Relaxed point defects in Cu2CdGeTe4 (I-42m)

Each is one defect in a periodic cell, named by the atoms that it adds and removes. Nearby atoms may have rearranged, and its site needn't be the most stable one. Unless it was free, the lattice is the bulk crystal's, which may come from another functional.

One interstitial Be atom (BeCd6Cu12Ge6Te24), relaxed in r2SCAN+rVV10:
49
Lattice="3.0755 -9.2264 -5.957 3.0755 9.2264 -5.957 9.2264 -3.0755 5.957" pbc="T T T"
Cu 6.173 -3.053 -9.059
Cu 9.266 -0.078 -8.843
Te 7.587 -4.669 -7.672
Te 4.783 -1.405 -7.687
Te 7.675 1.495 -7.636
Te 4.698 4.698 -7.592
Te 10.771 -1.556 -7.451
Ge 6.211 -6.202 -5.968
Ge 6.196 0.056 -6.003
Cd 9.102 -3.176 -5.869
Ge 12.233 -0.059 -5.87
Cd 3.37 -2.796 -5.772
Te 4.694 -4.723 -4.354
Te 4.724 1.478 -4.356
Te 7.636 4.751 -4.381
Te 4.728 7.671 -4.375
Te 7.842 -7.871 -4.265
Te 10.868 -4.748 -4.317
Te 13.779 -1.459 -4.306
Te 7.575 -1.411 -4.307
Te 10.848 1.497 -4.311
Be 10.086 -8.403 -3.467
Cu 3.024 0.051 -3.079
Cu 6.16 3.145 -3.05
Cu 3.078 -6.142 -2.973
Cu 6.184 -3.14 -3.025
Cu 12.317 -3.105 -3.028
Cu 9.259 -0.004 -3.015
Cu 9.363 -6.287 -2.918
Cu 9.157 6.17 -2.905
Te 4.466 -1.669 -1.804
Te 1.589 1.694 -1.766
Te 7.813 1.683 -1.766
Te 7.87 -4.542 -1.728
Te 10.723 -1.626 -1.707
Te 10.717 4.574 -1.679
Te 10.816 -7.708 -1.292
Cd 6.115 -0.018 -0.369
Cd 6.216 -6.078 -0.065
Cd 0.047 0.083 -0.084
Ge 9.239 3.108 -0.067
Ge 3.084 -3.03 -0.042
Ge 9.217 -2.988 -0.012
Cd 12.294 -0.012 -0.042
Te 10.65 -4.525 1.584
Te 7.521 -1.439 1.644
Te 10.658 1.644 1.59
Cu 9.258 -6.142 2.989
Cu 9.123 0.108 2.963

One interstitial Be atom (BeCd6Cu12Ge6Te24, charge -2), loosely relaxed in r2SCAN+rVV10:
49
Lattice="3.0755 -9.2264 -5.957 3.0755 9.2264 -5.957 9.2264 -3.0755 5.957" pbc="T T T"
Cu 5.925 -3.208 -8.987
Cu 9.157 -0.005 -8.905
Cu 6.132 2.954 -8.944
Te 4.789 4.821 -7.778
Te 4.577 -1.529 -7.666
Te 10.954 -1.24 -7.589
Te 7.612 -4.626 -7.534
Te 7.586 1.432 -7.513
Cd 9.136 -2.723 -6.145
Ge 6.151 -6.147 -5.975
Ge 6.103 -0.101 -5.974
Ge 6.109 6.181 -5.927
Cd 15.253 -3.085 -5.775
Cd 9.18 3.026 -5.796
Te 10.582 -4.379 -4.527
Te 4.637 1.398 -4.426
Te 7.53 -7.579 -4.269
Te 4.656 -4.765 -4.316
Te 7.496 -1.477 -4.265
Te 13.602 -1.425 -4.266
Te 2.259 3.924 -4.327
Te 7.552 4.748 -4.256
Te 4.628 7.547 -4.23
Te 10.708 1.393 -4.15
Be 12.874 -6.939 -3.803
Cu 9.186 -5.998 -3.162
Cu 12.177 -3.122 -3
Cu 3.035 -0.057 -2.992
Cu 6.036 3.089 -3.017
Cu 6.098 -3.168 -2.921
Cu 8.988 0.047 -2.855
Cu 12.113 3.097 -2.891
Cu 9.186 6.168 -2.873
Te 11.138 -7.411 -2.223
Te 10.482 -1.691 -1.728
Te 7.712 -4.636 -1.58
Te 4.539 -1.611 -1.6
Te 1.588 1.462 -1.494
Te 7.62 1.726 -1.538
Te 10.57 4.534 -1.478
Cd 12.617 -0.308 -0.641
Ge 9.379 -8.846 -0.012
Cd 12.242 -6.197 0.045
Ge 9.149 -3.114 0.026
Cd 6.124 0.025 0.083
Ge 9.062 3.137 0.211
Te 10.577 -4.589 1.663
Te 7.761 -1.646 1.692
Cu 9.454 -0.131 2.859

One interstitial Be atom (BeCd6Cu12Ge6Te24, charge -1, atomic moments summing to 0.7 μB), loosely relaxed in r2SCAN+rVV10:
49
Lattice="3.0755 -9.2264 -5.957 3.0755 9.2264 -5.957 9.2264 -3.0755 5.957" pbc="T T T"
Cu 6.181 -3.036 -9.068
Cu 9.26 -0.094 -8.837
Te 7.609 -4.637 -7.694
Te 4.793 -1.4 -7.688
Te 7.671 1.5 -7.647
Te 4.696 4.695 -7.591
Te 10.725 -1.572 -7.41
Ge 6.212 -6.262 -6.047
Ge 6.2 0.069 -6.002
Ge 12.233 -0.059 -5.87
Cd 9.076 -3.199 -5.815
Cd 3.432 -2.822 -5.754
Te 4.753 -4.748 -4.355
Te 4.713 1.474 -4.354
Te 7.66 4.731 -4.407
Te 4.731 7.679 -4.404
Te 10.904 -4.736 -4.308
Te 13.826 -1.455 -4.344
Te 7.563 -1.393 -4.287
Te 10.832 1.503 -4.319
Te 7.809 -7.815 -4.194
Be 9.992 -8.45 -3.378
Cu 12.364 -3.076 -3.055
Cu 3.019 0.007 -3.114
Cu 6.164 3.148 -3.066
Cu 3.084 -6.118 -2.991
Cu 6.188 -3.131 -3.012
Cu 9.244 0.024 -3
Cu 9.408 -6.275 -2.915
Cu 9.108 6.151 -2.855
Te 1.537 1.672 -1.876
Te 7.901 -4.543 -1.767
Te 4.479 -1.658 -1.788
Te 10.748 -1.612 -1.748
Te 7.778 1.677 -1.732
Te 10.71 4.562 -1.686
Te 10.824 -7.687 -1.262
Cd 6.079 -0.006 -0.275
Cd 6.257 -6.068 -0.121
Ge 9.245 3.099 -0.063
Ge 3.094 -3.039 -0.049
Ge 9.208 -2.962 -0.002
Cd 12.281 -0.021 -0.049
Te 10.673 -4.584 1.551
Te 10.667 1.641 1.591
Te 7.463 -1.417 1.736
Cu 9.252 -6.151 2.985
Cu 9.088 0.148 2.956
Cd 9.294 -2.986 5.822

One interstitial Be atom (BeCd16Cu32Ge16Te64, charge +2), relaxed in r2SCAN+rVV10:
129
Lattice="0 -12.3019 -11.914 -12.3019 0 -11.914 12.3019 0 -11.914" pbc="T T T"
Te 1.467 -10.831 -31.429
Ge -6.138 -12.282 -29.77
Ge 0.038 -12.286 -29.777
Ge 6.115 -12.285 -29.784
Cd 3.069 -9.215 -29.758
Cd -3.056 -9.179 -29.718
Te -1.442 -10.849 -28.125
Te 4.692 -10.835 -28.121
Te 1.443 -7.573 -28.124
Cu 3.079 -12.295 -26.791
Cu -6.147 -9.232 -26.811
Cu 0.044 -9.231 -26.827
Cu -3.081 -6.143 -26.66
Te -4.549 -10.749 -25.525
Te 7.78 -10.651 -25.465
Te 4.541 -7.758 -25.46
Te 1.68 -4.469 -25.521
Te 1.616 -10.669 -25.426
Te -1.627 -7.75 -25.265
Cd 6.158 -12.244 -23.804
Ge -3.079 -9.433 -23.822
Ge 3.118 -9.228 -23.817
Be -3.076 -6.136 -23.797
Cd 0.306 -6.133 -23.791
Te -4.526 -7.759 -22.355
Te -1.623 -4.513 -22.351
Te -7.774 -10.655 -22.204
Te 10.669 -10.641 -22.172
Te 7.778 -7.762 -22.17
Te 4.532 -4.512 -22.174
Te 1.618 -1.614 -22.203
Te -1.607 -10.733 -22.107
Te 4.539 -10.661 -22.143
Te 1.698 -7.819 -22.105
Cu -3.068 -6.14 -20.993
Cu -9.225 -12.292 -20.851
Cu 3.081 -12.293 -20.841
Cu 9.233 -12.231 -20.789
Cu -6.192 -9.24 -20.79
Cu 0.005 -9.234 -20.829
Cu 6.17 -9.205 -20.825
Cu -9.26 -6.156 -20.816
Cu 3.115 -6.128 -20.811
Cu 6.16 -3.075 -20.837
Cu -6.135 -3.043 -20.812
Cu 0.053 -3.038 -20.788
Te -1.467 -7.571 -19.574
Te -4.667 -4.711 -19.565
Te -4.69 -10.846 -19.507
Te 1.462 -10.85 -19.492
Te 7.615 -10.794 -19.454
Te -7.606 -7.588 -19.503
Te 4.731 -7.588 -19.467
Te 10.842 -7.597 -19.496
Te 1.464 -4.692 -19.5
Te 7.623 -4.688 -19.495
Te -1.45 -1.428 -19.501
Te 4.693 -1.449 -19.521
Ge -0.017 -12.291 -17.872
Cd -3.082 -9.18 -17.894
Ge -6.119 -6.145 -17.89
Ge -0.032 -6.127 -17.891
Cd -3.065 -3.083 -17.883
Cd 3.074 -9.201 -17.847
Ge 6.183 -6.125 -17.841
Ge 12.265 -6.144 -17.842
Cd -9.225 -3.072 -17.846
Cd 9.218 -3.092 -17.81
Cd 3.086 -3.049 -17.849
Te -1.455 -10.804 -16.26
Te 4.695 -10.848 -16.222
Te -4.695 -7.592 -16.228
Te 1.414 -7.579 -16.248
Te 7.614 -7.564 -16.153
Te -7.571 -4.7 -16.246
Te -1.462 -4.692 -16.225
Te 4.703 -4.697 -16.209
Te 10.83 -4.717 -16.151
Te -4.695 -1.467 -16.246
Te 1.457 -1.444 -16.206
Te 7.595 -1.424 -16.221
Cu 3.075 -12.297 -14.891
Cu -3.083 -12.239 -14.938
Cu -6.149 -9.212 -14.893
Cu -0.004 -9.215 -14.896
Cu -9.199 -6.149 -14.901
Cu -3.075 -6.148 -14.889
Cu 3.041 -6.129 -14.916
Cu -6.144 -3.074 -14.895
Cu 0 -3.078 -14.896
Cu 6.11 -3.039 -14.924
Cu -3.053 -0.04 -14.92
Te 1.614 -10.674 -13.57
Te -1.618 -7.762 -13.552
Te 4.473 -7.805 -13.607
Te -4.525 -4.524 -13.552
Te -7.761 -1.612 -13.569
Te 10.707 -1.532 -13.615
Te 1.617 -4.522 -13.546
Te -1.614 -1.632 -13.547
Te 4.545 -1.609 -13.509
Te 7.778 -4.527 -13.355
Cd 0.002 -12.245 -11.889
Ge -3.076 -9.195 -11.91
Ge 3.036 -9.221 -11.916
Cd -6.138 -6.136 -11.892
Cd -0.013 -6.137 -11.898
Cd 5.842 -6.14 -11.873
Ge -3.075 -3.078 -11.912
Ge -9.192 -3.048 -11.912
Ge 3.039 -3.048 -11.902
Ge 9.229 -2.837 -11.909
Cd -6.162 -0.025 -11.889
Cd -0.001 -0.025 -11.891
Te 1.616 -7.76 -10.263
Te -1.628 -4.515 -10.259
Te -4.524 -1.635 -10.264
Te 4.461 -4.449 -10.179
Te 1.616 -1.613 -10.233
Te 7.759 -1.538 -10.187
Cu 0.003 -9.212 -8.925
Cu -3.07 -6.143 -8.931
Cu -0.003 -3.076 -8.923
Cu -3.087 -0.045 -8.894
Te 1.427 -4.694 -7.554
Te -1.461 -1.485 -7.556
Te 4.701 -1.429 -7.569
Te 1.444 -1.426 -4.317
Cu -0.004 -3.052 -2.988

One interstitial Be atom (BeCd16Cu32Ge16Te64, charge +1, atomic moments summing to 0.7 μB), relaxed in r2SCAN+rVV10:
129
Lattice="0 -12.3019 -11.914 -12.3019 0 -11.914 12.3019 0 -11.914" pbc="T T T"
Te 1.471 -10.832 -31.426
Ge -6.142 -12.285 -29.772
Ge 0.032 -12.282 -29.774
Ge 6.129 -12.294 -29.776
Cd 3.073 -9.213 -29.76
Cd -3.058 -9.183 -29.716
Te -1.44 -10.842 -28.116
Te 4.697 -10.838 -28.124
Te 1.443 -7.573 -28.129
Cu 3.085 -12.294 -26.788
Cu -6.152 -9.237 -26.814
Cu 0.042 -9.218 -26.812
Cu -3.081 -6.154 -26.653
Te -4.566 -10.762 -25.528
Te 7.782 -10.652 -25.465
Te 4.539 -7.759 -25.465
Te 1.673 -4.468 -25.52
Te 1.619 -10.67 -25.429
Te -1.611 -7.736 -25.273
Cd 6.17 -12.257 -23.796
Cd -12.294 -12.247 -23.78
Ge -3.073 -9.435 -23.829
Ge 3.118 -9.227 -23.815
Be -3.078 -6.105 -23.801
Cd 0.285 -6.121 -23.782
Te -4.528 -7.761 -22.346
Te -1.616 -4.523 -22.347
Te -7.775 -10.653 -22.2
Te 4.541 -10.662 -22.151
Te 10.667 -10.635 -22.164
Te 7.777 -7.759 -22.173
Te 4.534 -4.518 -22.175
Te 1.627 -1.62 -22.195
Te -1.601 -10.747 -22.097
Te 1.695 -7.817 -22.111
Cu -3.069 -6.139 -21.005
Cu -9.22 -12.293 -20.851
Cu 3.082 -12.294 -20.844
Cu 9.229 -12.222 -20.786
Cu -12.296 -9.21 -20.835
Cu -6.182 -9.232 -20.805
Cu 0.004 -9.234 -20.831
Cu 6.169 -9.206 -20.827
Cu -9.251 -6.156 -20.825
Cu 3.11 -6.127 -20.812
Cu 6.156 -3.077 -20.836
Cu -6.147 -3.044 -20.808
Cu 0.046 -3.04 -20.797
Te -1.468 -7.568 -19.581
Te -4.668 -4.709 -19.575
Te -4.696 -10.853 -19.515
Te 1.467 -10.847 -19.5
Te -7.601 -7.589 -19.505
Te 4.73 -7.586 -19.474
Te 10.842 -7.598 -19.493
Te 1.459 -4.69 -19.501
Te 7.623 -4.685 -19.49
Te 4.695 -1.451 -19.513
Te -1.447 -1.422 -19.51
Te 7.613 -10.789 -19.447
Ge -0.007 -12.29 -17.876
Cd -3.082 -9.18 -17.917
Cd 3.076 -9.203 -17.853
Ge -6.114 -6.143 -17.893
Ge -0.031 -6.134 -17.893
Cd -9.226 -3.082 -17.858
Cd -3.062 -3.085 -17.901
Ge 6.187 -6.134 -17.84
Ge 12.258 -6.138 -17.838
Cd 3.083 -3.054 -17.845
Cd 9.216 -3.091 -17.8
Te -1.448 -10.784 -16.285
Te -4.69 -1.473 -16.259
Te 4.69 -10.85 -16.227
Te -4.692 -7.597 -16.235
Te 1.424 -7.578 -16.247
Te 7.617 -7.578 -16.158
Te -7.572 -4.703 -16.248
Te -1.462 -4.691 -16.233
Te 4.71 -4.694 -16.215
Te 1.457 -1.439 -16.204
Te 7.613 -1.418 -16.198
Te 10.824 -4.713 -16.141
Cu 3.072 -12.3 -14.895
Cu -3.056 -12.213 -14.937
Cu -6.147 -9.213 -14.892
Cu 0.004 -9.215 -14.896
Cu -9.204 -6.146 -14.901
Cu -3.075 -6.148 -14.893
Cu 3.049 -6.128 -14.917
Cu -6.145 -3.072 -14.9
Cu -0.001 -3.077 -14.896
Cu 6.124 -3.045 -14.916
Cu -3.056 -0.039 -14.925
Te 1.602 -10.691 -13.569
Te -1.614 -7.761 -13.558
Te 4.472 -7.81 -13.607
Te -4.529 -4.526 -13.558
Te 1.618 -4.523 -13.551
Te -7.753 -1.605 -13.571
Te -1.617 -1.631 -13.55
Te 10.753 -1.483 -13.63
Te 4.549 -1.61 -13.511
Te 7.741 -4.58 -13.369
Ge -3.074 -9.193 -11.912
Ge 3.032 -9.231 -11.927
Cd 5.857 -6.156 -11.881
Cd -6.142 -6.138 -11.896
Cd -0.008 -6.141 -11.899
Ge -3.078 -3.08 -11.914
Ge 3.045 -3.053 -11.905
Ge -9.187 -3.049 -11.918
Ge 9.219 -2.824 -11.934
Cd -6.162 -0.021 -11.882
Cd -0.003 -0.021 -11.891
Te 1.618 -7.763 -10.265
Te -1.628 -4.517 -10.262
Te -4.524 -1.638 -10.26
Te 4.467 -4.458 -10.188
Te 1.62 -1.616 -10.24
Te 7.744 -1.52 -10.163
Cu -3.071 -6.142 -8.928
Cu -0.002 -3.077 -8.925
Cu -3.083 -0.054 -8.882
Te 1.425 -4.703 -7.563
Te -1.456 -1.492 -7.551
Te 4.693 -1.432 -7.569
Te 1.456 -1.436 -4.334
Cu -0.006 -3.046 -2.993
